Relaxed surfaces of Sc2YSiAsCa (P4/nmm)

Miller indices refer to the conventional cell with roughly a = 4.2 Å, c = 15.6 Å. A slab's termination, or an adsorbate's site, needn't be the most stable one. Unless it was free, the lattice is the bulk crystal's, which may come from another functional.

A (001) slab (2 As, 2 Ca, 4 Sc, 2 Si and 2 Y atoms, net moment 3.1 μB), relaxed in r2SCAN:
12
Lattice="4.2668 0 0 0 4.2668 0 0 0 28.3575" pbc="T T F"
Ca 3.2 3.2 7.651
As 1.067 1.067 8.387
Sc 3.2 1.067 10.379
Sc 1.067 3.2 10.379
Si 1.067 1.067 12.278
Y 3.2 3.2 13.061
Y 1.067 1.067 15.297
Si 3.2 3.2 16.079
Sc 3.2 1.067 17.979
Sc 1.067 3.2 17.979
As 3.2 3.2 19.971
Ca 1.067 1.067 20.706

A (100) slab (6 As, 6 Ca, 12 Sc, 6 Si and 6 Y atoms, net moment 10.6 μB), relaxed in r2SCAN:
36
Lattice="4.2668 0 0 0 15.3762 0 0 0 25.9669" pbc="T T F"
Sc 1.067 3.752 7.523
Ca 3.2 8.693 7.475
Sc 1.067 11.626 7.45
Y 3.2 14.384 7.749
As 3.2 5.68 7.83
Si 3.2 1.923 7.938
As 1.067 9.591 9.608
Sc 3.2 11.557 9.633
Si 1.067 13.503 9.641
Ca 1.067 6.49 9.741
Y 1.067 1.187 9.902
Sc 3.2 3.812 9.863
Ca 3.2 8.825 11.818
Sc 1.067 11.598 11.77
Y 3.2 14.252 11.851
Si 3.2 1.916 12.048
As 3.2 5.778 12.028
Sc 1.067 3.788 12.076
As 1.067 9.598 13.939
Sc 3.2 11.588 13.891
Si 1.067 13.46 13.919
Y 1.067 1.125 14.116
Ca 1.067 6.551 14.149
Sc 3.2 3.778 14.197
Sc 1.067 11.564 16.104
Y 3.2 14.189 16.065
Ca 3.2 8.886 16.226
Si 3.2 1.873 16.326
Sc 1.067 3.819 16.334
As 3.2 5.786 16.359
Si 1.067 13.453 18.029
As 1.067 9.696 18.137
Y 1.067 0.993 18.218
Sc 3.2 11.624 18.444
Sc 3.2 3.75 18.516
Ca 1.067 6.683 18.492

A (112) slab (8 As, 8 Ca, 16 Sc, 8 Si and 8 Y atoms, net moment 17.7 μB), relaxed in r2SCAN:
48
Lattice="6.0341 0 0 0 16.5178 0 0 0 25.1099" pbc="T T F"
As 0 4.786 7.783
Ca 3.017 5.5 7.845
Si 0 13.134 7.799
Y 3.017 13.816 8.131
Sc 1.507 2.479 8.328
Sc 4.527 2.479 8.328
Sc 1.482 10.861 8.288
Sc 4.552 10.861 8.288
Ca 0 7.636 8.686
As 3.017 8.414 8.931
Y 0 15.875 8.898
Si 3.017 0.139 9.045
Si 3.017 11.997 10.444
As 3.017 3.725 10.469
Ca 0 4.423 10.745
Y 0 12.716 10.764
Sc 1.514 9.678 11.116
Sc 4.521 9.678 11.116
Sc 1.517 1.323 11.159
Sc 4.518 1.323 11.159
Ca 3.017 6.592 11.514
Y 3.017 14.816 11.615
As 0 7.28 11.806
Si 0 15.546 11.884
Si 0 10.876 13.226
As 0 2.625 13.304
Y 3.017 11.607 13.495
Ca 3.017 3.313 13.596
Sc 1.514 0.226 13.994
Sc 4.521 0.226 13.994
Sc 1.517 8.581 13.951
Sc 4.518 8.581 13.951
Y 0 13.706 14.346
Ca 0 5.482 14.365
As 3.017 6.18 14.64
Si 3.017 14.426 14.666
Si 3.017 9.766 16.065
As 3.017 1.491 16.178
Y 0 10.547 16.212
Ca 0 2.269 16.424
Sc 1.507 7.426 16.782
Sc 4.527 7.426 16.782
Sc 1.482 15.562 16.822
Sc 4.552 15.562 16.822
Y 3.017 12.607 16.979
Ca 3.017 4.404 17.265
As 0 5.119 17.327
Si 0 13.289 17.311

A (110) slab (8 As, 8 Ca, 16 Sc, 8 Si and 8 Y atoms, net moment 14 μB), relaxed in r2SCAN:
48
Lattice="6.0341 0 0 0 15.3762 0 0 0 27.3682" pbc="T T F"
Sc 2.494 3.777 7.869
Sc 5.511 11.599 7.869
Ca 5.949 6.436 9.106
Ca 2.932 8.94 9.106
As 2.942 5.975 9.234
As 5.959 9.401 9.234
Y 5.954 1.218 9.306
Si 2.939 1.685 9.345
Si 5.956 13.691 9.345
Y 2.937 14.158 9.306
Sc 1.447 3.804 10.64
Sc 4.394 3.804 10.563
Sc 1.377 11.573 10.563
Sc 4.464 11.573 10.64
Y 2.933 1.113 12.242
Si 5.935 1.92 12.163
As 5.931 5.775 12.158
Ca 2.925 6.555 12.171
Ca 5.942 8.821 12.171
As 2.914 9.602 12.158
Si 2.918 13.456 12.163
Y 5.95 14.263 12.242
Sc 1.406 3.809 13.701
Sc 4.423 3.809 13.668
Sc 1.406 11.567 13.668
Sc 4.423 11.567 13.701
Y 5.95 1.113 15.126
Y 2.933 14.263 15.126
Si 2.918 1.92 15.206
As 2.914 5.775 15.211
Ca 5.942 6.555 15.198
Ca 2.925 8.821 15.198
As 5.931 9.602 15.211
Si 5.935 13.456 15.206
Sc 4.464 3.804 16.728
Sc 1.447 11.573 16.728
Sc 1.377 3.804 16.806
Sc 4.394 11.573 16.806
Si 5.956 1.685 18.023
Si 2.939 13.691 18.023
Y 2.937 1.218 18.062
As 5.959 5.975 18.134
As 2.942 9.401 18.134
Y 5.954 14.158 18.062
Ca 2.932 6.436 18.262
Ca 5.949 8.94 18.262
Sc 5.511 3.777 19.499
Sc 2.494 11.599 19.499

A (101) slab (6 As, 6 Ca, 12 Sc, 6 Si and 6 Y atoms, net moment 10.6 μB), relaxed in r2SCAN:
36
Lattice="4.2668 0 0 0 15.9572 0 0 0 27.5957" pbc="T T F"
Sc 3.2 10.786 7.671
Ca 3.2 5.43 8.519
Y 1.067 13.37 8.502
As 3.2 8.371 9.215
Si 1.067 0.232 9.328
Sc 3.2 1.98 9.291
Sc 1.067 10.195 9.684
As 1.067 4.173 10.14
Si 3.2 12.11 10.167
Ca 1.067 7.09 11.071
Y 3.2 15.016 11.095
Sc 1.067 1.658 11.634
Sc 3.2 9.739 11.753
Ca 3.2 4.272 12.372
Y 1.067 12.288 12.459
As 3.2 7.24 13.34
Si 1.067 15.22 13.306
Sc 3.2 1.078 13.785
Sc 1.067 9.175 13.811
As 1.067 3.013 14.256
Si 3.2 10.99 14.29
Y 3.2 13.922 15.136
Ca 1.067 5.98 15.224
Sc 1.067 0.513 15.843
Sc 3.2 8.595 15.962
Ca 3.2 3.163 16.525
Y 1.067 11.194 16.501
Si 1.067 14.1 17.429
As 3.2 6.08 17.456
Sc 3.2 0.058 17.912
Sc 1.067 8.272 18.304
Si 3.2 10.021 18.267
As 1.067 1.882 18.381
Ca 1.067 4.822 19.077
Y 3.2 12.839 19.093
Sc 1.067 15.424 19.925

A (201) slab (10 As, 10 Ca, 20 Sc, 10 Si and 10 Y atoms, net moment 18.3 μB), relaxed in r2SCAN:
60
Lattice="4.2668 0 0 0 31.0469 0 0 0 26.9025" pbc="T T F"
Sc 3.2 11.306 7.625
Y 1.067 13.989 8.147
Sc 3.2 18.784 8.524
Si 1.067 16.898 8.68
As 1.067 20.662 9.093
Ca 3.2 6.05 9.247
Ca 1.067 23.69 9.212
As 3.2 9.085 9.456
Sc 3.2 26.568 9.591
Sc 1.067 10.959 9.69
Si 3.2 12.926 9.937
Y 1.067 29.247 10.272
Sc 3.2 2.781 10.518
Y 3.2 15.923 10.536
Si 1.067 1.064 10.805
Sc 1.067 18.532 10.831
As 1.067 5.034 11.06
Ca 3.2 21.214 11.121
Ca 1.067 8.056 11.489
As 3.2 24.281 11.524
Sc 3.2 10.764 11.797
Sc 1.067 26.183 11.75
Si 3.2 28.111 12.008
Y 1.067 13.383 12.197
Y 3.2 0.118 12.674
Si 1.067 16.363 12.747
Sc 1.067 2.759 12.914
Sc 3.2 18.214 13.012
As 1.067 20.192 13.233
Ca 3.2 5.442 13.268
Ca 1.067 23.259 13.635
As 3.2 8.51 13.669
Sc 1.067 10.487 13.891
Sc 3.2 25.942 13.989
Si 3.2 12.338 14.156
Y 1.067 28.584 14.229
Y 3.2 15.319 14.705
Si 1.067 0.591 14.894
Sc 1.067 17.938 15.106
Sc 3.2 2.518 15.152
As 1.067 4.42 15.379
Ca 3.2 20.646 15.414
Ca 1.067 7.488 15.781
As 3.2 23.668 15.843
Sc 3.2 10.169 16.071
Si 3.2 27.637 16.098
Y 1.067 12.779 16.366
Sc 1.067 25.92 16.385
Y 3.2 30.502 16.63
Si 1.067 15.775 16.966
Sc 3.2 17.743 17.212
Sc 1.067 2.133 17.311
As 1.067 19.616 17.446
Ca 3.2 5.011 17.69
Ca 1.067 22.651 17.656
As 3.2 8.039 17.809
Si 3.2 11.804 18.223
Sc 1.067 9.917 18.378
Y 3.2 14.712 18.756
Sc 1.067 17.396 19.277

A (201) slab (10 As, 10 Ca, 20 Sc, 10 Si and 10 Y atoms, net moment 15 μB), relaxed in r2SCAN:
60
Lattice="4.2668 0 0 0 31.0469 0 0 0 25.5471" pbc="T T F"
Ca 1.067 8.675 7.62
As 3.2 25.281 7.593
Sc 1.067 27.129 7.724
Sc 3.2 11.46 8.017
Y 1.067 14.113 8.625
Si 3.2 28.798 8.559
Y 3.2 0.6 8.772
Sc 3.2 18.814 8.861
Ca 1.067 23.708 8.913
Sc 1.067 3.32 8.956
Si 1.067 16.971 9.094
Ca 3.2 6.073 9.424
As 1.067 20.7 9.394
As 3.2 9.196 9.897
Sc 3.2 26.431 9.96
Sc 1.067 11.116 10.174
Si 3.2 13.019 10.431
Y 1.067 29.117 10.561
Si 1.067 1.137 10.816
Y 3.2 16.023 10.988
Sc 3.2 3.022 11.118
Sc 1.067 18.671 11.186
As 1.067 4.972 11.431
Ca 3.2 21.347 11.415
Ca 1.067 8.064 11.85
As 3.2 24.275 11.917
Sc 1.067 26.071 12.129
Sc 3.2 10.82 12.292
Si 3.2 27.996 12.437
Y 1.067 13.426 12.678
Y 3.2 0.046 12.869
Si 1.067 16.522 13.11
Sc 1.067 2.651 13.256
Sc 3.2 18.447 13.418
As 1.067 20.243 13.63
Ca 3.2 5.407 13.697
As 3.2 8.499 14.116
Ca 1.067 23.171 14.132
Sc 1.067 10.45 14.429
Sc 3.2 25.847 14.361
Y 1.067 28.495 14.559
Si 3.2 12.334 14.731
Y 3.2 15.401 14.986
Si 1.067 0.452 15.116
Sc 3.2 2.355 15.373
As 1.067 4.275 15.65
Sc 1.067 18.088 15.587
Ca 1.067 7.398 16.123
As 3.2 23.818 16.153
Si 3.2 27.547 16.453
Sc 3.2 10.152 16.591
Ca 3.2 20.81 16.634
Sc 1.067 25.704 16.686
Y 1.067 12.871 16.775
Y 3.2 30.405 16.922
Si 1.067 15.72 16.988
Sc 1.067 2.011 17.53
Sc 3.2 17.389 17.823
Ca 3.2 4.796 17.927
As 1.067 19.237 17.954

A (212) slab (12 As, 12 Ca, 24 Sc, 12 Si and 12 Y atoms, net moment 20.6 μB), relaxed in r2SCAN:
72
Lattice="9.5408 0 0 1.9082 15.8427 0 0 0 26.3986" pbc="T T F"
As 1.409 10.707 7.895
Y 5.298 1.809 8.142
Sc 3.238 4.644 8.19
Sc 8.833 12.505 8.184
Ca 1.345 7.807 8.379
Si 8.028 2.754 8.662
Ca 4.236 10.17 8.75
Si 7.403 14.819 8.742
Sc 6.238 4.852 8.877
Sc 2.309 12.913 9.119
As 4.262 7.087 9.323
Y 10.026 15.765 9.521
As 7.067 11.041 9.637
Sc 9.141 4.991 9.715
Sc 5.362 13.327 9.705
Y 1.433 2.275 9.778
Ca 7.152 8.077 10.086
Si 4.267 3.309 10.397
Si 3.34 15.226 10.468
Ca 9.977 10.556 10.71
Sc 2.362 5.423 10.863
Sc 8.122 13.429 11.023
Y 4.355 0.384 11.285
As 9.989 7.562 11.266
As 3.345 11.512 11.405
Y 7.142 2.792 11.526
Sc 5.244 5.635 11.664
Sc 11.009 13.672 11.949
Ca 3.318 8.516 12.013
Si 0.464 3.779 12.203
Si 9.098 15.709 12.401
Ca 6.177 11.015 12.457
Sc 8.098 5.829 12.561
Sc 4.366 13.891 12.697
Y 0.498 0.855 13.065
As 6.204 8.013 13.067
Y 3.319 3.282 13.334
As 9.061 11.966 13.332
Sc 1.358 6.088 13.702
Sc 7.167 14.151 13.838
Ca 9.088 8.964 13.941
Si 6.167 4.27 13.998
Si 3.352 0.358 14.196
Sc 4.256 6.308 14.449
Ca 2.406 11.463 14.385
Sc 10.021 14.344 14.735
Y 6.215 1.345 14.872
As 2.379 8.467 14.993
Y 9.002 3.753 15.113
As 5.277 12.417 15.133
Sc 7.143 6.55 15.376
Sc 3.363 14.557 15.536
Ca 5.288 9.424 15.688
Si 2.384 4.753 15.93
Si 9.09 0.827 16.001
Ca 8.114 11.902 16.313
Y 2.383 1.862 16.621
Sc 9.903 6.652 16.694
Sc 6.124 14.989 16.683
As 8.198 8.938 16.762
Y 5.239 4.215 16.878
As 11.003 12.893 17.076
Sc 3.416 7.067 17.28
Sc 9.027 15.128 17.521
Ca 1.489 9.809 17.649
Si 5.33 1.383 17.737
Si 7.863 5.161 17.656
Ca 4.379 12.173 18.02
Sc 6.433 7.474 18.215
Sc 2.487 15.335 18.209
Y 8.06 2.328 18.256
As 4.315 9.272 18.504

A (102) slab (6 As, 6 Ca, 12 Sc, 6 Si and 6 Y atoms, net moment 10 μB), relaxed in r2SCAN:
36
Lattice="4.2668 0 0 0 17.5854 0 0 0 28.2876" pbc="T T F"
Sc 3.2 9.645 7.656
As 3.2 7.047 8.572
Y 1.067 11.924 9.111
Sc 1.067 8.598 9.477
Ca 1.067 5.222 9.746
Si 3.2 10.317 10.413
Si 1.067 14.388 10.662
Ca 3.2 2.073 10.881
Sc 3.2 16.029 11.134
Sc 3.2 7.555 11.299
Y 3.2 12.811 12.071
As 1.067 0.373 12.2
As 3.2 4.756 12.223
Y 1.067 9.884 12.656
Sc 1.067 6.496 13.127
Sc 1.067 15.195 13.249
Ca 1.067 3.08 13.831
Si 3.2 8.173 14.05
Si 1.067 12.504 14.238
Ca 3.2 0.012 14.457
Sc 3.2 5.483 15.038
Sc 3.2 14.182 15.16
Y 3.2 10.794 15.631
As 3.2 2.719 16.087
As 1.067 15.922 16.065
Y 1.067 7.867 16.216
Sc 1.067 13.123 16.989
Sc 1.067 4.648 17.154
Ca 1.067 1.019 17.406
Si 3.2 6.289 17.625
Si 1.067 10.361 17.874
Ca 3.2 15.455 18.542
Sc 3.2 12.079 18.81
Y 3.2 8.754 19.176
As 1.067 13.63 19.715
Sc 1.067 11.032 20.631

A (101) slab (6 As, 6 Ca, 12 Sc, 6 Si and 6 Y atoms, net moment 10.8 μB), relaxed in r2SCAN with the first 12 atoms held:
36
Lattice="4.2668 0 0 0 15.9572 0 0 0 26.9357" pbc="T T F"
Sc 1.067 1.638 11.761
Sc 3.2 9.756 11.8
Ca 3.2 4.294 12.499
Y 1.067 12.319 12.511
As 3.2 7.237 13.315
Si 1.067 15.215 13.315
Sc 3.2 1.068 13.817
Sc 1.067 9.185 13.856
As 1.067 3.015 14.358
Si 3.2 10.995 14.358
Ca 1.067 5.958 15.174
Y 3.2 13.891 15.162
Sc 1.067 2.671 7.65
Sc 3.2 10.823 7.707
Ca 3.2 5.42 8.304
Y 1.067 13.405 8.577
As 3.2 8.426 9.246
Si 1.067 0.36 9.321
Sc 3.2 2.149 9.678
Sc 1.067 10.23 9.723
As 1.067 4.138 10.197
Si 3.2 12.142 10.222
Ca 1.067 7.091 11.018
Y 3.2 15.025 11.125
Sc 1.067 0.509 15.922
Sc 3.2 8.57 15.977
Y 1.067 11.17 16.528
Ca 3.2 3.15 16.588
Si 1.067 14.103 17.436
As 3.2 6.086 17.452
Sc 3.2 0.143 18.238
As 1.067 1.951 18.347
Sc 1.067 8.227 18.308
Si 3.2 9.967 18.306
Y 3.2 12.774 18.864
Ca 1.067 4.808 19.074

A (212) slab (12 As, 12 Ca, 24 Sc, 12 Si and 12 Y atoms, net moment 21.7 μB), relaxed in r2SCAN:
72
Lattice="9.5408 0 0 1.9082 15.8427 0 0 0 26.3982" pbc="T T F"
Si 0.534 3.85 7.917
Ca 6.228 10.907 7.893
Sc 7.905 5.595 8.123
Sc 4.255 13.846 8.176
Y 0.432 1.041 8.592
As 6.385 8.013 8.651
As 8.956 11.906 8.671
Sc 7.172 14.063 8.879
Y 3.241 3.323 8.996
Sc 1.35 6.059 9.069
Ca 9.048 8.981 9.32
Si 3.314 0.335 9.403
Ca 2.33 11.382 9.517
Si 6.135 4.231 9.673
Sc 4.44 6.429 9.71
Sc 10.062 14.234 9.732
Y 6.252 1.316 10.224
As 2.368 8.443 10.4
As 5.231 12.398 10.391
Y 9.077 3.771 10.746
Sc 3.325 14.54 10.884
Sc 7.182 6.532 10.963
Ca 5.269 9.424 11.142
Si 9.033 0.772 11.318
Si 2.403 4.747 11.403
Ca 8.094 11.905 11.512
Sc 6.202 14.843 11.677
Sc 10.038 6.798 11.922
Y 2.348 1.76 12.089
As 10.959 12.86 12.244
As 8.133 8.931 12.338
Y 5.222 4.21 12.475
Sc 9.057 15.01 12.635
Sc 3.395 7.02 12.698
Ca 1.445 9.901 13.015
Si 5.258 1.248 13.104
Si 8.099 5.187 13.294
Ca 4.279 12.377 13.383
Sc 2.329 15.258 13.701
Sc 6.209 7.268 13.763
Y 8.135 2.225 13.923
As 7.132 13.347 14.06
As 4.306 9.417 14.154
Y 1.468 4.675 14.31
Sc 5.228 15.48 14.476
Sc 9.063 7.435 14.721
Ca 7.171 10.373 14.887
Si 1.413 1.688 14.995
Si 4.324 5.663 15.08
Ca 9.996 12.854 15.256
Sc 8.083 15.746 15.436
Sc 2.399 7.738 15.515
Y 4.28 2.664 15.652
As 10.035 9.88 16.007
As 3.357 13.835 15.998
Y 7.105 5.119 16.174
Sc 8.917 0.006 16.688
Si 7.222 2.204 16.725
Sc 5.203 8.044 16.666
Ca 3.395 10.896 16.881
Si 10.043 6.1 16.996
Ca 6.217 13.297 17.078
Sc 2.466 0.376 17.329
Y 0.576 3.112 17.403
Sc 8.093 8.215 17.519
As 6.309 10.372 17.727
As 8.88 14.265 17.748
Y 3.384 5.394 17.806
Sc 1.469 8.432 18.222
Sc 5.452 0.84 18.275
Si 3.282 2.585 18.482
Ca 9.038 11.371 18.505

A (203) slab (12 As, 12 Ca, 24 Sc, 12 Si and 12 Y atoms, net moment 20.8 μB), relaxed in r2SCAN with the first 36 atoms held:
72
Lattice="4.2668 0 0 0 33.31 0 0 0 30.0164" pbc="T T F"
Si 3.2 27.053 12.311
Sc 1.067 16.448 12.519
Ca 1.067 21.954 12.499
Sc 3.2 33.103 12.519
Y 1.067 11.12 12.611
As 3.2 5.978 12.782
As 1.067 1.659 13.295
Y 3.2 29.827 13.466
Sc 1.067 7.844 13.559
Ca 3.2 18.993 13.578
Sc 3.2 24.499 13.559
Si 1.067 13.894 13.766
Si 3.2 9.578 14.28
Ca 1.067 4.479 14.469
Sc 3.2 15.628 14.488
Sc 1.067 32.283 14.488
Y 1.067 26.955 14.581
As 3.2 21.813 14.751
As 1.067 17.495 15.265
Y 3.2 12.353 15.435
Ca 3.2 1.518 15.547
Sc 3.2 7.024 15.528
Sc 1.067 23.679 15.528
Si 1.067 29.73 15.736
Si 3.2 25.413 16.25
Ca 1.067 20.314 16.439
Sc 1.067 14.809 16.458
Sc 3.2 31.463 16.458
Y 1.067 9.48 16.551
As 3.2 4.338 16.721
As 1.067 0.02 17.234
Y 3.2 28.188 17.405
Sc 1.067 6.204 17.498
Ca 3.2 17.354 17.517
Sc 3.2 22.859 17.498
Si 1.067 12.255 17.706
Sc 3.2 10.282 7.682
Y 1.067 12.733 8.831
As 3.2 7.828 8.933
Sc 1.067 9.476 9.623
Sc 3.2 26.08 9.648
Ca 3.2 20.615 9.826
Si 1.067 15.418 10.008
Sc 3.2 17.147 10.219
Ca 1.067 6.175 10.322
Si 3.2 11.291 10.34
Y 1.067 28.536 10.8
As 3.2 23.479 10.852
As 1.067 19.17 11.312
Sc 3.2 8.668 11.589
Y 3.2 14.013 11.58
Sc 1.067 25.23 11.564
Ca 3.2 3.196 11.7
Si 1.067 31.312 11.983
Si 3.2 7.995 18.033
Ca 1.067 2.802 18.317
Y 1.067 25.295 18.437
Sc 1.067 30.639 18.428
Sc 3.2 14.078 18.452
As 3.2 20.138 18.705
Y 3.2 10.771 19.216
As 1.067 15.828 19.164
Si 1.067 28.016 19.676
Ca 3.2 33.132 19.695
Sc 1.067 22.16 19.797
Si 3.2 23.89 20.008
Ca 1.067 18.693 20.19
Sc 1.067 13.228 20.369
Sc 3.2 29.831 20.394
As 1.067 31.479 21.084
Y 3.2 26.575 21.185
Sc 1.067 29.025 22.334
